Relaxed point defects in ZrBr2I (Pmmn)

Each is one defect in a periodic cell, named by the atoms that it adds and removes. Nearby atoms may have rearranged, and its site needn't be the most stable one. Unless it was free, the lattice is the bulk crystal's, which may come from another functional.

One interstitial H atom (Br32HI16Zr16, charge +1), loosely relaxed in r2SCAN+rVV10:
65
Lattice="0 0 -13.6859 12.3476 0 -6.843 0 -12.7774 -6.843" pbc="T T T"
I 7.161 -11.159 -23.38
I 11.331 -11.22 -23.365
Zr 9.267 -9.653 -22.173
Zr 9.331 -6.255 -22.202
Zr 9.218 -12.727 -22.127
Br 11.136 -7.984 -21.088
Br 7.461 -7.939 -21.103
Br 10.875 -1.654 -20.373
Br 1.189 -11.162 -20.039
Br 4.993 -11.193 -20.036
Br 9.223 -11.154 -19.965
Br 9.217 -4.8 -20.032
Zr 3.075 -12.719 -18.898
Zr 3.106 -9.626 -18.919
I 1.03 -7.967 -17.728
I 5.202 -7.982 -17.73
Br 9.308 -7.919 -17.535
Br 9.114 -1.602 -17.414
Br 3.101 -11.147 -16.708
Br 3.114 -4.775 -16.728
I 11.367 -11.212 -16.555
I 7.337 -11.146 -16.456
I 11.31 -4.69 -16.537
I 7.155 -4.791 -16.446
Zr 9.344 -9.436 -15.338
Zr 9.297 -6.389 -15.32
Zr 9.221 -3.178 -15.261
Br 3.112 -7.951 -14.252
Br 11.263 -7.908 -14.252
Br 7.454 -7.963 -14.152
Br 3.057 -1.585 -14.213
Br 7.341 -1.589 -14.155
Br 11.085 -1.58 -14.157
Br 9.408 -11.154 -13.292
Br 1.218 -11.154 -13.233
Br 5.004 -11.155 -13.22
Br 1.181 -4.773 -13.186
Br 4.982 -4.75 -13.183
Br 9.296 -4.787 -13.127
Zr 3.11 -12.719 -12.094
Zr 3.108 -9.592 -12.091
Zr 3.092 -6.339 -12.077
Zr 3.069 -3.214 -12.047
I 1.005 -7.977 -10.897
I 5.188 -7.955 -10.878
I 1.027 -1.579 -10.786
I 5.103 -1.581 -10.797
Br 8.707 -1.605 -10.779
Br 9.311 -7.973 -10.632
Br 3.095 -11.158 -9.895
Br 3.083 -4.8 -9.865
I 7.23 -4.785 -9.675
I 11.436 -4.73 -9.688
H 10.65 -1.694 -9.149
Zr 9.373 -3.073 -8.527
Zr 9.449 -0.274 -8.527
Br 3.116 -7.977 -7.397
Br 3.11 -1.577 -7.403
Br 7.377 -1.575 -7.39
Br 1.218 -4.777 -6.382
Br 5.012 -4.768 -6.37
Zr 3.12 -6.321 -5.243
Zr 3.109 -3.216 -5.242
I 1.021 -1.572 -4.056
I 5.179 -1.575 -4.028

One interstitial H atom (Br32HI16Zr16, charge -1), loosely relaxed in r2SCAN+rVV10:
65
Lattice="0 0 -13.6859 12.3476 0 -6.843 0 -12.7774 -6.843" pbc="T T T"
I 11.333 -11.205 -23.356
I 7.156 -11.164 -23.31
Zr 9.281 -9.552 -22.136
Zr 9.278 -6.44 -22.132
Br 11.17 -7.997 -20.978
Br 7.455 -8 -20.923
Br 1.128 -11.168 -20.092
Br 4.886 -11.247 -20.036
Br 9.284 -11.218 -19.982
Br 9.275 -4.776 -19.98
Zr 2.969 -9.426 -19.041
I 5.1 -7.998 -17.652
Br 9.254 -7.992 -17.505
Br 9.206 -1.602 -17.522
I 1.141 -7.999 -17.207
Br 3.021 -11.208 -16.833
Br 3.022 -4.798 -16.834
I 7.141 -11.179 -16.527
I 11.31 -11.185 -16.515
I 7.142 -4.81 -16.521
I 11.312 -4.811 -16.516
Zr 9.229 -9.55 -15.312
Zr 9.23 -6.44 -15.308
Zr 9.224 -3.17 -15.328
Zr 9.243 -0.051 -15.316
Br 2.99 -1.635 -14.298
Br 3.189 -8 -14.204
Br 7.327 -7.995 -14.194
Br 7.341 -1.608 -14.184
Br 11.134 -1.626 -14.202
Br 11.102 -7.999 -14.13
Br 4.933 -11.216 -13.191
Br 9.211 -11.197 -13.151
Br 1.216 -11.134 -13.188
Br 1.215 -4.864 -13.184
Br 4.936 -4.781 -13.187
Br 9.22 -4.793 -13.15
Zr 3.045 -3.149 -12.081
Zr 3.004 -0.048 -12.116
Zr 3.106 -9.541 -12.029
Zr 3.108 -6.458 -12.03
I 5.271 -8.002 -10.915
I 0.903 -1.633 -10.911
I 5.129 -1.592 -10.892
I 1.037 -7.996 -10.764
Br 9.205 -1.609 -10.677
Br 9.277 -7.994 -10.641
Br 3.094 -11.219 -9.894
Br 3.105 -4.783 -9.892
I 11.333 -4.789 -9.665
I 7.156 -4.825 -9.627
Zr 9.238 -3.163 -8.474
Zr 9.219 -0.043 -8.481
Br 3.904 -7.999 -7.496
Br 2.997 -1.587 -7.453
Br 11.127 -1.589 -7.354
Br 7.334 -1.607 -7.343
Br 1.129 -4.828 -6.404
Br 4.888 -4.749 -6.347
H 1.827 -7.999 -6.056
Zr 2.969 -6.573 -5.357
Zr 3.005 -3.174 -5.269
Zr 3.047 -0.073 -5.239
I 0.902 -1.585 -4.071
I 5.129 -1.628 -4.04

One interstitial H atom (Br32HI16Zr16, atomic moments summing to 0.7 μB), loosely relaxed in r2SCAN+rVV10:
65
Lattice="0 0 -13.6859 12.3476 0 -6.843 0 -12.7774 -6.843" pbc="T T T"
I 11.326 -11.208 -23.369
I 7.157 -11.167 -23.323
Zr 9.278 -9.543 -22.145
Zr 9.275 -6.446 -22.142
Br 11.166 -7.995 -20.982
Br 7.459 -7.998 -20.922
Br 1.119 -11.128 -20.093
Br 4.907 -11.228 -20.012
Br 9.283 -11.215 -19.994
Br 9.275 -4.779 -19.994
Zr 2.986 -12.707 -18.967
Zr 2.984 -9.458 -19.007
I 5.098 -7.997 -17.638
Br 9.248 -7.994 -17.512
Br 9.209 -1.603 -17.527
I 1.151 -8.002 -17.211
Br 3.039 -11.195 -16.809
Br 3.031 -4.799 -16.836
I 7.144 -11.187 -16.534
I 11.304 -11.184 -16.53
I 7.147 -4.801 -16.534
I 11.311 -4.81 -16.527
Zr 9.225 -9.543 -15.318
Zr 9.227 -6.447 -15.316
Zr 9.226 -3.16 -15.33
Zr 9.242 -0.061 -15.319
Br 2.996 -1.613 -14.258
Br 3.189 -8.004 -14.153
Br 7.328 -7.995 -14.189
Br 7.337 -1.607 -14.187
Br 11.137 -1.625 -14.201
Br 11.106 -7.999 -14.143
Br 4.962 -11.232 -13.193
Br 9.214 -11.199 -13.161
Br 1.197 -11.146 -13.2
Br 1.19 -4.857 -13.203
Br 4.962 -4.767 -13.201
Br 9.219 -4.797 -13.16
Zr 3.039 -3.259 -12.081
Zr 3.111 -9.663 -12.034
Zr 3.112 -6.329 -12.038
I 5.228 -8.002 -10.916
I 0.93 -1.613 -10.918
I 5.087 -1.581 -10.902
I 1.074 -7.995 -10.786
Br 9.26 -7.994 -10.652
Br 9.203 -1.609 -10.685
Br 3.095 -11.23 -9.867
Br 3.094 -4.775 -9.867
I 11.323 -4.785 -9.684
I 7.152 -4.824 -9.635
Zr 9.236 -3.153 -8.48
Zr 9.218 -0.055 -8.487
Br 3.905 -8.006 -7.461
Br 2.998 -1.587 -7.436
Br 11.131 -1.591 -7.36
Br 7.331 -1.609 -7.346
Br 1.14 -4.861 -6.397
Br 4.875 -4.765 -6.338
H 1.851 -8.033 -6.025
Zr 2.972 -6.586 -5.338
Zr 3 -3.209 -5.271
Zr 3.045 -0.002 -5.235
I 0.918 -1.597 -4.063
I 5.11 -1.637 -4.044
